Relaxed structures from a DFT study of an O vacancy near the interface of Al2O3 on 4H-SiC(0001)

They can include metastable forms and reference structures, such as a clean host or a free molecule. Learned potentials proposed many of the starting structures, and made any amorphous part.

A periodic cell (Al50C75H4O80Si75, charge +1, net moment 1 μB), relaxed in r2SCAN:
284
Lattice="11.0974 0 0 -0.4268 11.0892 0 0.2194 0.2714 24.2736" pbc="T T T"
C 8.165 0.783 0.12
C 10.309 3.064 0.222
C 7.299 3.732 0.213
C 4.266 4.422 0.171
C 6.47 6.641 0.222
C 0.427 8.191 0.205
C 8.669 8.901 0.249
C 5.572 9.614 0.171
C 0.045 0.079 0.288
C 5.16 1.502 0.312
C 3.414 7.493 0.274
C 2.574 10.459 0.288
C 2.197 2.319 0.373
C 1.275 5.216 0.367
C 9.445 5.964 0.424
Si 6.471 0.251 0.801
Si 8.59 2.506 0.794
Si 5.593 3.255 0.842
Si 4.726 6.172 0.764
Si 6.88 8.386 0.783
Si 0.443 1.826 0.885
Si 7.716 5.435 0.903
Si 1.69 6.996 0.866
Si 3.911 9.189 0.897
Si 0.859 9.883 0.883
Si 8.988 10.669 0.851
Si 3.478 1.057 0.981
Si 2.623 4.038 0.997
Si 9.901 7.684 0.985
Si 10.69 4.724 1.052
C 6.459 0.283 2.723
C 8.588 2.508 2.728
C 5.591 3.255 2.749
C 4.725 6.21 2.705
C 6.898 8.425 2.708
C 3.462 1.045 2.825
C 0.48 1.791 2.78
C 2.606 4.012 2.845
C 7.722 5.457 2.79
C 1.738 6.951 2.773
C 9.871 7.693 2.84
C 3.881 9.188 2.772
C 0.902 9.911 2.775
C 9.013 10.654 2.752
C 10.706 4.727 2.884
Si 1.745 0.545 3.417
Si 9.858 1.29 3.396
Si 6.882 2.014 3.367
Si 3.903 2.777 3.434
Si 8.985 4.221 3.436
Si 6.008 4.981 3.389
Si 3.037 5.746 3.415
Si 8.151 7.19 3.408
Si 5.179 7.932 3.354
Si 2.176 8.676 3.407
Si 10.287 9.427 3.417
Si 7.306 10.148 3.375
Si 4.335 10.896 3.409
Si 0.9 3.499 3.462
Si 0.049 6.465 3.462
C 1.752 0.544 5.308
C 9.863 1.29 5.3
C 6.877 2.018 5.28
C 3.896 2.767 5.318
C 0.905 3.499 5.339
C 9 4.232 5.325
C 6.015 4.982 5.291
C 3.038 5.731 5.312
C 0.05 6.46 5.341
C 8.154 7.197 5.304
C 5.176 7.934 5.267
C 2.183 8.675 5.303
C 10.29 9.426 5.307
C 7.304 10.15 5.281
C 4.323 10.894 5.299
Si 6.456 0.294 5.917
Si 3.466 1.037 5.922
Si 0.474 1.773 5.939
Si 8.574 2.511 5.936
Si 5.607 3.257 5.924
Si 2.615 4.002 5.941
Si 7.723 5.474 5.932
Si 4.749 6.217 5.925
Si 1.758 6.954 5.947
Si 9.861 7.699 5.936
Si 6.876 8.429 5.921
Si 3.898 9.163 5.914
Si 0.902 9.904 5.927
Si 9.006 10.653 5.922
Si 10.713 4.731 5.952
C 6.449 0.292 7.811
C 3.466 1.035 7.808
C 0.481 1.772 7.828
C 8.571 2.513 7.834
C 5.609 3.259 7.817
C 2.617 3.997 7.829
C 10.716 4.73 7.84
C 7.735 5.48 7.819
C 4.753 6.214 7.818
C 1.757 6.946 7.837
C 9.867 7.703 7.822
C 6.877 8.429 7.815
C 3.898 9.161 7.808
C 0.907 9.897 7.814
C 9.007 10.654 7.813
Si 5.175 1.531 8.434
Si 2.197 2.27 8.444
Si 4.329 4.489 8.448
Si 2.618 10.394 8.425
Si 10.723 11.127 8.432
Si 8.146 0.783 8.455
Si 10.283 2.998 8.45
Si 7.305 3.772 8.472
Si 1.33 5.219 8.467
Si 9.439 5.982 8.459
Si 6.461 6.704 8.465
Si 3.469 7.437 8.45
Si 0.477 8.175 8.463
Si 8.58 8.93 8.454
Si 5.602 9.655 8.456
C 5.167 1.535 10.322
C 10.273 2.984 10.345
C 4.327 4.482 10.345
C 9.458 6.003 10.335
C 3.461 7.425 10.347
C 8.581 8.943 10.341
C 2.623 10.388 10.317
C 10.735 11.115 10.322
C 8.13 0.778 10.366
C 2.21 2.27 10.365
C 7.304 3.792 10.395
C 1.331 5.203 10.377
C 6.469 6.703 10.358
C 0.491 8.172 10.387
C 5.595 9.65 10.364
Si 3.477 1.01 10.926
Si 0.486 1.759 10.886
Si 8.546 2.51 10.919
Si 3.895 9.136 10.94
Si 0.932 9.898 10.923
Si 9.013 10.656 10.946
Si 6.411 0.288 10.979
Si 5.595 3.256 10.964
Si 2.631 4.003 10.96
Si 10.694 4.731 10.962
Si 4.766 6.209 10.956
Si 1.764 6.916 10.976
Si 9.86 7.727 10.986
Si 6.879 8.422 11.007
Si 7.785 5.538 11.05
H 0.578 1.662 12.373
H 4.723 6.187 12.45
O 10.583 4.679 12.546
O 6.19 0.353 12.618
O 3.473 0.91 12.635
O 8.406 2.491 12.577
O 5.521 3.144 12.63
O 2.762 4.038 12.642
O 1.844 6.887 12.647
O 9.765 7.933 12.643
O 6.923 8.308 12.611
O 3.815 9.185 12.593
O 1.008 9.868 12.621
O 9.157 10.753 12.595
O 8.014 5.708 12.687
Al 4.34 10.714 13.466
Al 9.321 4.106 13.64
Al 8.132 7.454 13.56
Al 6.878 2.356 13.747
Al 3.86 2.884 13.697
Al 2.02 8.444 13.73
Al 9.641 1.031 13.816
Al 10.196 9.45 13.773
Al 1.856 0.259 13.868
Al 2.565 5.448 13.928
O 10.348 2.627 14.096
O 10.753 11.184 14.389
O 2.202 1.944 14.527
O 2.745 10.164 14.521
O 8.005 1.015 14.616
O 5.094 1.896 14.637
O 7.714 3.763 14.609
O 8.693 8.984 14.647
O 0.426 8.601 14.743
O 3.925 4.425 14.766
O 2.895 7.101 14.752
Al 0.736 2.849 14.989
O 1.269 4.595 14.953
O 9.756 5.204 15.059
O 5.196 10.39 15.121
O 7.646 6.844 15.231
Al 7.936 5.146 15.724
Al 6.704 11.164 15.773
Al 0.13 5.486 15.979
Al 3.793 9.648 16.03
Al 8.12 8.392 16.227
Al 4.762 1.398 16.274
Al 4.448 4.425 16.443
Al 2.842 7.177 16.509
O 11 2.421 16.565
Al 0.342 8.506 16.568
O 1.01 6.846 16.681
O 2.212 8.962 16.732
O 6.235 4.4 16.772
O 6.425 1.393 16.884
O 4.449 8.049 16.88
O 7.358 10.008 16.913
O 3.462 11.134 16.983
O 4.053 2.792 17.138
O 9.69 8.421 17.132
O 8.873 5.074 17.317
O 3.263 5.551 17.291
O 0.33 4.703 17.649
Al 0.184 1.082 17.683
Al 6.86 2.964 17.703
Al 10.03 3.586 17.705
O 7.252 7.441 17.705
Al 1.877 10.448 17.802
O 8.548 2.643 18.117
Al 5.597 7.785 18.23
O 1.871 1.089 18.276
Al 1.867 5.189 18.412
Al 8.62 6.491 18.36
O 9.605 11.187 18.515
Al 3.287 2.129 18.582
O 0.558 9.08 18.557
Al 7.1 10.305 18.69
O 5.525 9.485 18.898
Al 9.876 9.104 18.967
O 10.729 2.478 19.106
O 2.366 3.556 19.198
O 2.677 9.98 19.281
Al 9.117 1.431 19.402
O 6.152 3.459 19.357
O 9.81 7.252 19.415
O 7.353 0.812 19.544
O 4.589 1.181 19.464
O 5.332 6.465 19.528
O 8.157 9.279 19.606
O 1.673 6.451 19.678
Al 4.276 10.459 19.669
O 8.113 5.52 19.762
Al 1.759 8.435 19.822
Al 6.453 5.122 19.95
Al 1.012 2.844 20.121
Al 5.904 2.046 20.459
O 3.357 8.145 20.605
Al 9.418 6.296 20.921
O 10.183 9.729 20.903
O 1.527 1.357 21.007
Al 4.398 6.904 21.082
O 9.62 1.194 21.184
O 0.623 4.184 21.16
Al 1.486 5.815 21.427
Al 8.51 9.187 21.401
O 4.489 10.334 21.431
Al 11.152 0.263 21.484
O 1.341 9.121 21.505
O 4.412 2.553 21.595
O 3.397 5.466 21.594
O 11.015 6.853 21.729
O 8.271 7.402 21.716
O 7.197 2.34 21.786
O 6.427 5.149 21.784
O 5.715 7.891 21.855
O 9.23 4.695 22.011
O 7.267 10.373 21.954
Al 2.979 1.434 22.128
Al 3.004 9.331 22.052
Al 8.26 0.953 22.383
Al 7.64 3.96 22.523
Al -0.003 8.513 22.543
Al 5.748 9.614 22.477
Al 3.927 4.064 22.615
Al 6.87 6.791 22.57
Al 10.818 4.199 22.739
O 2.741 10.954 23.036
O 0.384 0.385 23.134
O 3.491 8.015 23.113
O 9.376 9.161 23.102
O 2.589 2.814 23.167
O 1.21 5.244 23.207
H 5.356 1.765 23.491
H 9.713 6.283 23.61

A periodic cell (Al50C75H4O80Si75), relaxed in r2SCAN:
284
Lattice="11.0974 0 0 -0.4268 11.0892 0 0.2194 0.2714 24.2736" pbc="T T T"
C 8.168 0.782 0.115
C 10.316 3.065 0.224
C 7.305 3.732 0.211
C 4.271 4.423 0.174
C 6.472 6.642 0.223
C 0.426 8.194 0.198
C 5.572 9.615 0.172
C 0.047 0.076 0.287
C 5.164 1.505 0.314
C 3.418 7.5 0.28
C 8.663 8.899 0.26
C 2.577 10.465 0.284
C 2.204 2.322 0.374
C 1.281 5.223 0.378
C 9.449 5.966 0.426
Si 6.475 0.252 0.796
Si 8.596 2.506 0.787
Si 5.599 3.258 0.839
Si 4.729 6.174 0.763
Si 6.879 8.387 0.785
Si 0.449 1.826 0.88
Si 7.72 5.436 0.899
Si 1.69 7.004 0.864
Si 3.912 9.196 0.899
Si 0.862 9.883 0.878
Si 8.989 10.67 0.85
Si 3.481 1.06 0.98
Si 2.628 4.042 0.998
Si 9.904 7.686 0.982
Si 10.694 4.727 1.051
C 6.462 0.287 2.722
C 8.592 2.512 2.726
C 4.727 6.214 2.708
C 6.898 8.428 2.712
C 3.466 1.05 2.827
C 0.484 1.794 2.779
C 5.595 3.259 2.75
C 2.61 4.016 2.848
C 7.725 5.461 2.79
C 1.741 6.958 2.776
C 9.874 7.696 2.841
C 3.883 9.194 2.776
C 0.906 9.915 2.775
C 9.015 10.659 2.754
C 10.709 4.731 2.885
Si 1.748 0.549 3.415
Si 9.861 1.294 3.393
Si 6.885 2.019 3.364
Si 3.906 2.781 3.434
Si 8.988 4.225 3.433
Si 6.011 4.986 3.388
Si 3.038 5.751 3.415
Si 8.154 7.194 3.406
Si 5.179 7.937 3.356
Si 2.179 8.682 3.408
Si 10.291 9.431 3.415
Si 7.309 10.153 3.374
Si 4.338 10.902 3.409
Si 0.903 3.503 3.46
Si 0.052 6.47 3.461
C 1.755 0.55 5.308
C 9.865 1.297 5.299
C 6.878 2.025 5.278
C 3.898 2.774 5.319
C 0.907 3.506 5.339
C 9.002 4.24 5.324
C 6.017 4.99 5.292
C 3.039 5.739 5.314
C 0.053 6.467 5.341
C 8.157 7.204 5.305
C 5.176 7.941 5.27
C 2.185 8.682 5.305
C 10.294 9.433 5.307
C 7.306 10.156 5.28
C 4.325 10.901 5.3
Si 6.458 0.301 5.915
Si 3.468 1.044 5.923
Si 0.476 1.78 5.938
Si 8.575 2.518 5.933
Si 5.61 3.265 5.924
Si 2.617 4.009 5.941
Si 7.725 5.48 5.932
Si 4.749 6.224 5.926
Si 1.759 6.962 5.95
Si 9.864 7.707 5.936
Si 6.878 8.436 5.92
Si 3.899 9.171 5.916
Si 0.905 9.912 5.929
Si 9.008 10.66 5.92
Si 10.715 4.738 5.951
C 6.45 0.301 7.806
C 3.468 1.046 7.807
C 0.481 1.781 7.825
C 8.572 2.522 7.829
C 5.612 3.27 7.817
C 2.618 4.007 7.83
C 10.718 4.74 7.837
C 7.737 5.488 7.82
C 4.752 6.224 7.819
C 1.758 6.957 7.84
C 9.869 7.713 7.821
C 6.878 8.438 7.812
C 3.898 9.171 7.81
C 0.909 9.908 7.816
C 9.009 10.662 7.809
Si 8.146 0.792 8.449
Si 5.178 1.542 8.432
Si 2.197 2.279 8.447
Si 10.284 3.008 8.446
Si 2.619 10.407 8.431
Si 10.724 11.138 8.434
Si 7.308 3.78 8.475
Si 4.33 4.498 8.452
Si 1.331 5.229 8.469
Si 9.441 5.993 8.459
Si 6.461 6.713 8.464
Si 3.47 7.449 8.455
Si 0.478 8.189 8.469
Si 8.581 8.939 8.451
Si 5.604 9.665 8.455
C 5.172 1.548 10.313
C 10.271 2.997 10.333
C 4.327 4.491 10.348
C 9.459 6.016 10.334
C 8.579 8.951 10.335
C 2.626 10.408 10.322
C 10.732 11.13 10.323
C 8.129 0.787 10.351
C 2.207 2.281 10.363
C 7.309 3.8 10.4
C 1.329 5.217 10.377
C 6.468 6.711 10.354
C 3.462 7.44 10.351
C 0.49 8.192 10.391
C 5.598 9.661 10.358
Si 3.485 1.031 10.932
Si 0.48 1.776 10.889
Si 8.551 2.512 10.917
Si 3.898 9.155 10.947
Si 0.933 9.921 10.937
Si 9.007 10.664 10.939
Si 6.413 0.298 10.977
Si 5.599 3.263 10.969
Si 2.627 4.013 10.962
Si 10.691 4.741 10.958
Si 4.766 6.221 10.959
Si 1.761 6.933 10.981
Si 9.858 7.741 10.99
Si 6.878 8.431 11.006
Si 7.785 5.55 11.051
H 0.535 1.707 12.373
O 10.574 4.677 12.539
H 4.729 6.198 12.451
O 6.201 0.362 12.613
O 3.518 0.975 12.63
O 8.429 2.45 12.577
O 5.529 3.144 12.631
O 2.749 4.032 12.639
O 1.831 6.904 12.645
O 9.753 7.945 12.643
O 6.918 8.313 12.607
O 3.83 9.216 12.592
O 1.007 9.905 12.626
O 9.117 10.755 12.584
O 8.006 5.725 12.682
Al 4.339 10.745 13.482
Al 8.112 7.454 13.574
Al 3.829 2.829 13.679
Al 9.333 4.126 13.663
Al 9.594 1.071 13.78
Al 6.868 2.351 13.75
Al 2.007 8.435 13.754
Al 10.158 9.459 13.782
Al 1.79 0.207 13.976
Al 2.555 5.419 13.953
O 10.331 2.648 14.139
O 10.675 11.199 14.373
O 2.167 1.915 14.531
O 2.744 10.162 14.528
O 7.978 1.02 14.617
O 5.075 1.862 14.627
O 7.711 3.771 14.587
O 2.889 7.078 14.75
O 0.424 8.645 14.73
O 8.671 8.97 14.654
O 3.904 4.382 14.762
Al 0.721 2.838 15.044
O 1.244 4.589 14.958
O 9.739 5.248 15.046
O 5.2 10.37 15.119
O 7.616 6.84 15.238
Al 7.923 5.141 15.731
Al 6.692 11.161 15.785
Al 0.11 5.517 15.983
Al 3.809 9.634 16.053
Al 8.117 8.382 16.248
Al 4.74 1.399 16.279
Al 4.428 4.412 16.442
Al 2.822 7.176 16.514
O 11.035 2.329 16.613
Al 0.35 8.62 16.586
O 0.974 6.891 16.653
O 6.22 4.385 16.75
O 2.26 8.926 16.752
O 6.398 1.381 16.878
O 4.482 8.024 16.87
O 7.36 10.008 16.921
O 3.46 11.133 16.983
O 4.026 2.786 17.136
O 9.681 8.42 17.145
Al 0.239 0.703 17.346
O 8.868 5.042 17.312
O 3.245 5.544 17.279
O 0.338 4.686 17.604
Al 6.868 2.95 17.676
Al 10.065 3.515 17.726
O 7.264 7.425 17.72
Al 1.845 10.461 17.773
O 8.543 2.576 17.995
Al 5.61 7.786 18.229
O 1.809 1.111 18.336
Al 1.858 5.165 18.409
Al 8.619 6.444 18.362
O 9.63 11.225 18.511
Al 3.241 2.107 18.575
O 0.56 8.979 18.616
Al 7.13 10.323 18.704
O 5.548 9.489 18.903
Al 9.892 9.032 18.972
O 2.358 3.56 19.197
O 10.552 2.706 19.292
O 6.169 3.445 19.34
O 2.677 9.966 19.252
Al 9.17 1.47 19.37
O 9.8 7.205 19.419
O 4.583 1.178 19.458
O 5.343 6.451 19.524
O 7.363 0.832 19.553
O 8.183 9.282 19.615
Al 4.269 10.456 19.646
O 1.696 6.423 19.684
O 8.111 5.487 19.773
Al 1.781 8.417 19.818
Al 6.453 5.1 19.948
Al 0.984 2.823 20.088
Al 5.929 2.022 20.429
O 3.379 8.141 20.602
Al 9.425 6.266 20.924
O 1.514 1.354 21.025
O 10.203 9.672 20.956
Al 4.412 6.893 21.064
O 9.62 1.132 21.189
O 0.698 4.16 21.201
Al 1.504 5.798 21.424
Al 8.508 9.173 21.41
O 4.492 10.331 21.419
Al 11.158 0.243 21.477
O 1.367 9.108 21.507
O 4.424 2.549 21.593
O 3.421 5.469 21.609
O 11.022 6.839 21.728
O 8.278 7.381 21.718
O 7.204 2.332 21.789
O 6.432 5.133 21.789
O 5.722 7.877 21.854
O 9.251 4.679 22.02
Al 3.018 9.334 22.044
O 7.259 10.354 21.959
Al 2.98 1.44 22.111
Al 8.264 0.936 22.365
Al 7.655 3.946 22.515
Al -0.012 8.524 22.507
Al 5.74 9.601 22.472
Al 3.943 4.056 22.609
Al 6.874 6.777 22.567
Al 10.849 4.185 22.73
O 2.755 10.962 23.036
O 0.387 0.351 23.136
O 3.513 8.04 23.125
O 9.356 9.145 23.12
O 2.606 2.811 23.174
O 1.223 5.253 23.225
H 5.356 1.77 23.493
H 9.724 6.281 23.612

A periodic cell (Al50C75H4O80Si75, charge +2), relaxed in r2SCAN:
284
Lattice="11.0974 0 0 -0.4268 11.0892 0 0.2194 0.2714 24.2736" pbc="T T T"
C 8.166 0.79 0.099
C 10.315 3.074 0.226
C 7.304 3.736 0.201
C 4.268 4.422 0.158
C 6.476 6.644 0.212
C 0.44 8.187 0.221
C 8.686 8.909 0.223
C 5.574 9.619 0.157
C 0.055 0.092 0.257
C 5.165 1.506 0.301
C 3.416 7.496 0.268
C 2.575 10.464 0.273
C 2.196 2.322 0.366
C 1.282 5.225 0.383
C 9.454 5.969 0.424
Si 6.477 0.257 0.788
Si 8.596 2.511 0.782
Si 5.6 3.258 0.83
Si 4.732 6.174 0.753
Si 6.888 8.392 0.76
Si 8.998 10.681 0.823
Si 0.448 1.833 0.882
Si 7.723 5.437 0.893
Si 1.703 6.997 0.883
Si 3.917 9.195 0.886
Si 0.864 9.894 0.873
Si 3.483 1.062 0.967
Si 2.629 4.04 0.994
Si 9.906 7.688 0.987
Si 10.698 4.73 1.061
C 6.474 0.288 2.713
C 8.603 2.512 2.721
C 5.605 3.26 2.741
C 4.737 6.215 2.697
C 6.917 8.433 2.692
C 9.031 10.661 2.734
C 3.475 1.05 2.816
C 0.494 1.797 2.779
C 2.62 4.016 2.843
C 7.736 5.462 2.784
C 1.752 6.959 2.784
C 9.884 7.7 2.839
C 3.894 9.195 2.765
C 0.914 9.92 2.769
C 10.72 4.734 2.891
Si 5.196 7.939 3.34
Si 1.761 0.552 3.413
Si 9.874 1.294 3.388
Si 6.898 2.02 3.356
Si 3.918 2.781 3.425
Si 8.999 4.224 3.432
Si 6.023 4.987 3.378
Si 3.052 5.751 3.413
Si 8.165 7.197 3.399
Si 2.191 8.685 3.405
Si 10.302 9.435 3.412
Si 7.326 10.156 3.361
Si 4.353 10.903 3.4
Si 0.915 3.504 3.462
Si 0.062 6.472 3.466
C 1.777 0.549 5.309
C 9.889 1.292 5.3
C 6.902 2.025 5.273
C 3.917 2.773 5.312
C 0.927 3.504 5.343
C 9.023 4.236 5.325
C 6.038 4.989 5.281
C 3.058 5.739 5.312
C 0.068 6.468 5.348
C 8.178 7.206 5.299
C 5.202 7.943 5.259
C 2.204 8.683 5.305
C 10.313 9.433 5.308
C 7.333 10.158 5.275
C 4.35 10.902 5.296
Si 6.488 0.303 5.909
Si 3.492 1.044 5.915
Si 0.5 1.777 5.941
Si 8.601 2.512 5.931
Si 5.631 3.264 5.907
Si 2.637 4.007 5.936
Si 7.748 5.482 5.917
Si 4.773 6.225 5.91
Si 1.777 6.961 5.947
Si 9.882 7.708 5.941
Si 6.905 8.438 5.912
Si 3.925 9.17 5.904
Si 0.923 9.912 5.928
Si 9.032 10.659 5.923
Si 10.735 4.735 5.953
C 6.496 0.303 7.813
C 3.501 1.041 7.808
C 0.515 1.776 7.841
C 8.61 2.513 7.836
C 5.641 3.267 7.801
C 2.645 4.004 7.832
C 10.746 4.735 7.847
C 7.768 5.491 7.803
C 4.782 6.224 7.803
C 1.78 6.953 7.846
C 9.893 7.714 7.841
C 6.916 8.442 7.815
C 3.931 9.166 7.801
C 0.933 9.905 7.825
C 9.044 10.66 7.826
Si 5.216 1.539 8.415
Si 2.234 2.276 8.447
Si 7.345 3.78 8.436
Si 4.361 4.499 8.425
Si 6.492 6.713 8.442
Si 3.497 7.441 8.436
Si 5.639 9.667 8.439
Si 2.649 10.397 8.413
Si 8.197 0.786 8.473
Si 10.321 3.003 8.458
Si 1.359 5.223 8.474
Si 9.469 5.986 8.459
Si 0.503 8.186 8.475
Si 8.615 8.948 8.477
Si -0.345 11.136 8.45
C 5.226 1.546 10.312
C 7.353 3.803 10.335
C 4.369 4.493 10.326
C 9.489 5.999 10.344
C 6.501 6.714 10.331
C 3.489 7.426 10.335
C 5.64 9.669 10.341
C 2.662 10.387 10.304
C 8.205 0.78 10.423
C 2.264 2.273 10.382
C 10.32 2.987 10.36
C 1.364 5.205 10.402
C 0.514 8.186 10.422
C 8.622 8.967 10.397
C -0.322 11.129 10.36
Si 3.543 1.003 10.896
Si 0.538 1.772 10.92
Si 8.586 2.537 10.924
Si 5.662 3.28 10.886
Si 4.804 6.222 10.935
Si 3.944 9.134 10.9
Si 0.973 9.917 10.934
Si 6.473 0.3 10.963
Si 2.684 4.01 10.957
Si 10.721 4.726 10.987
Si 7.799 5.535 11.018
Si 1.793 6.927 10.975
Si 9.875 7.711 11
Si 6.898 8.428 10.995
Si 9.094 10.67 11.054
H 0.67 1.651 12.405
H 4.764 6.193 12.428
O 3.931 9.151 12.542
O 6.277 0.385 12.614
O 3.592 0.81 12.602
O 8.371 2.61 12.559
O 5.657 3.244 12.57
O 10.581 4.641 12.573
O 6.872 8.296 12.6
O 2.868 4.077 12.661
O 7.949 5.681 12.661
O 1.829 6.906 12.657
O 9.718 7.851 12.667
O 1.056 9.959 12.656
O 9.378 10.741 12.793
Al 4.493 10.607 13.402
Al 4.228 3.285 13.64
Al 9.306 4.002 13.636
Al 7.989 7.334 13.559
Al 2.234 0.254 13.663
Al 6.931 2.332 13.724
Al 1.949 8.44 13.773
Al 9.998 9.252 13.812
Al 2.51 5.49 13.938
O 10.329 2.492 14.07
Al 9.626 0.886 14.191
O 2.802 10.051 14.479
O 7.915 1.002 14.641
O 1.96 1.652 14.636
O 5.091 2.041 14.604
O 7.701 3.711 14.642
O 8.514 8.869 14.64
O 0.326 8.664 14.739
O 3.975 4.61 14.795
O 2.825 7.123 14.768
O 1.272 4.534 14.946
Al 0.69 2.798 14.99
O 9.733 5.129 15.05
O 5.172 10.417 15.106
O 7.538 6.746 15.236
O 10.188 11.151 15.448
Al 7.921 5.084 15.743
Al 6.635 11.178 15.836
Al 0.092 5.393 15.987
Al 3.772 9.625 16.009
Al 4.67 1.415 16.194
Al 7.983 8.322 16.241
Al 4.386 4.423 16.507
Al 2.774 7.161 16.522
O 10.897 2.541 16.575
O 0.949 6.812 16.599
Al 0.224 8.406 16.558
O 2.117 8.973 16.665
O 6.154 4.354 16.796
O 6.301 1.378 16.881
O 4.366 8.051 16.896
O 7.269 9.973 16.917
Al 10.944 0.837 17.042
O 3.872 2.76 17.046
O 3.428 11.111 16.96
O 9.585 8.338 17.108
O 8.829 5.09 17.331
O 3.189 5.543 17.322
Al 6.783 2.927 17.709
O 0.265 4.738 17.677
O 7.17 7.423 17.707
O 1.576 0.867 17.828
Al 9.96 3.601 17.776
Al 1.876 10.343 17.805
O 8.469 2.593 17.994
Al 5.528 7.782 18.257
Al 3.021 1.961 18.392
Al 1.807 5.122 18.439
Al 8.595 6.524 18.354
O 0.482 9.122 18.424
O 9.509 11.226 18.363
Al 7.029 10.314 18.694
O 5.449 9.488 18.892
Al 9.808 9.133 18.962
O 2.205 3.41 19.093
Al 9.087 1.459 19.349
O 10.474 2.691 19.282
O 2.602 9.961 19.309
O 4.417 1.179 19.404
O 6.105 3.461 19.356
O 9.793 7.282 19.416
O 7.267 0.828 19.516
O 5.283 6.46 19.533
O 8.092 9.278 19.583
O 1.627 6.435 19.666
Al 4.213 10.479 19.662
O 8.082 5.553 19.758
Al 1.686 8.396 19.841
Al 6.427 5.123 19.944
Al 0.867 2.844 20.128
Al 5.802 2.051 20.434
O 3.291 8.12 20.611
O 10.147 9.755 20.785
O 1.477 1.328 20.909
Al 9.397 6.299 20.916
Al 4.366 6.903 21.097
O 9.566 1.131 21.153
O 0.664 4.188 21.203
Al 1.49 5.808 21.447
Al 8.502 9.196 21.38
O 4.456 10.322 21.411
Al 11.112 0.245 21.457
O 1.284 9.119 21.506
O 4.365 2.531 21.583
O 3.379 5.45 21.582
O 11.008 6.842 21.724
O 8.264 7.417 21.719
O 7.149 2.34 21.765
O 6.415 5.151 21.777
O 5.691 7.885 21.848
O 7.245 10.36 21.942
O 9.224 4.701 22.002
Al 2.903 1.432 22.095
Al 2.965 9.329 22.051
Al 8.218 0.954 22.353
Al 7.627 3.952 22.504
Al 5.725 9.611 22.462
Al 3.908 4.044 22.608
Al 6.859 6.792 22.559
Al 0.01 8.455 22.593
Al 10.812 4.223 22.751
O 2.719 10.955 23.015
O 0.417 0.447 23.099
O 3.465 8.008 23.105
O 9.417 9.185 23.064
O 2.557 2.812 23.155
O 1.206 5.277 23.228
H 5.355 1.768 23.481
H 9.718 6.282 23.609
